Relaxed point defects in GeCaLu2Si2Rh2 (Cmcm)

Each is one defect in a periodic cell, named by the atoms that it adds and removes. Nearby atoms may have rearranged, and its site needn't be the most stable one. Unless it was free, the lattice is the bulk crystal's, which may come from another functional.

One interstitial He atom (Ca10Ge10HeLu20Rh20Si20), relaxed in r2SCAN with the lattice free:
81
Lattice="4.1234 0 8.0176 -8.2457 0 4.0083 10.3064 -18.6496 -20.043" pbc="T T T"
Ca 8.244 -17.134 -17.051
Ge 10.3 -17.836 -15.051
Ge 2.06 -17.839 -15.048
Ge 6.183 -17.839 -15.044
Ca 4.115 -17.13 -13.041
Ca 8.251 -17.129 -13.04
Si 4.119 -14.032 -13.04
Si 8.242 -14.029 -13.042
Rh 6.182 -12.651 -13.042
Ge 6.183 -17.862 -11.038
Ge 10.311 -17.836 -11.033
Lu 2.058 -14.779 -11.035
Lu 6.183 -14.78 -11.038
Lu 10.307 -14.779 -11.04
Rh 4.122 -12.656 -11.038
Rh 8.244 -12.656 -11.038
Si 6.183 -11.243 -11.038
Ca 4.115 -17.129 -9.035
Ca 8.251 -17.13 -9.034
Si 4.124 -14.029 -9.034
Si 8.247 -14.032 -9.035
Rh 2.06 -12.652 -9.034
Rh 6.184 -12.651 -9.034
Lu 4.123 -10.494 -9.032
Lu 6.182 -14.779 -7.029
Lu 10.307 -14.779 -7.029
Rh 4.122 -12.654 -7.029
Rh 8.245 -12.66 -7.029
Si 2.059 -11.244 -7.03
Si 6.185 -11.246 -7.029
Lu 2.056 -8.236 -7.026
Si 4.122 -14.028 -5.025
Rh 2.06 -12.649 -5.025
Rh 6.184 -12.649 -5.024
Lu -0.001 -10.491 -5.022
Lu 4.122 -10.493 -5.025
Lu 8.244 -10.491 -5.027
Si 0.001 -7.466 -5.004
Si 4.122 -7.475 -5.025
Rh 2.062 -6.061 -5.034
Rh 4.121 -12.654 -3.021
Si 2.058 -11.246 -3.021
Si 6.184 -11.244 -3.02
Lu -2.058 -8.232 -3.016
Lu 2.055 -8.232 -3.025
Lu 6.187 -8.236 -3.023
Rh 4.12 -6.066 -3.02
Rh -0.001 -6.003 -3.021
Si 2.081 -4.693 -3.02
Lu 4.121 -10.494 -1.017
Si -0.003 -7.466 -1.037
Si 4.123 -7.496 -1.03
Rh -2.065 -6.061 -1.007
Rh 2.062 -6.075 -1.014
Rh 6.183 -6.077 -1.016
Lu -4.124 -3.918 -1.016
Lu -0.005 -3.968 -0.942
Lu 2.061 -8.232 0.988
Rh -0.001 -6.09 0.999
Rh 4.122 -6.09 0.978
Si -2.067 -4.69 1.003
Si 2.061 -4.705 0.988
Ca -2.07 -1.564 0.985
Ca 2.061 -1.572 0.988
Lu 4.126 -3.968 2.919
Si -0.002 -7.496 3.007
Rh 2.059 -6.075 2.99
Lu -4.13 -3.926 2.997
Lu 0.006 -3.926 2.987
Ge -4.116 -0.843 3
Ge -0.009 -0.843 2.985
Rh 0.001 -6.066 4.997
Si -2.058 -4.69 4.982
Si 2.04 -4.693 4.996
He 4.122 -2.59 4.997
Ca -2.055 -1.564 5
Ca 2.017 -1.512 4.993
Ge -4.122 -0.801 6.954
Ge -0.001 -0.839 7.001
Ge 4.121 -0.801 7.048
Ca -2.019 -1.512 9.009
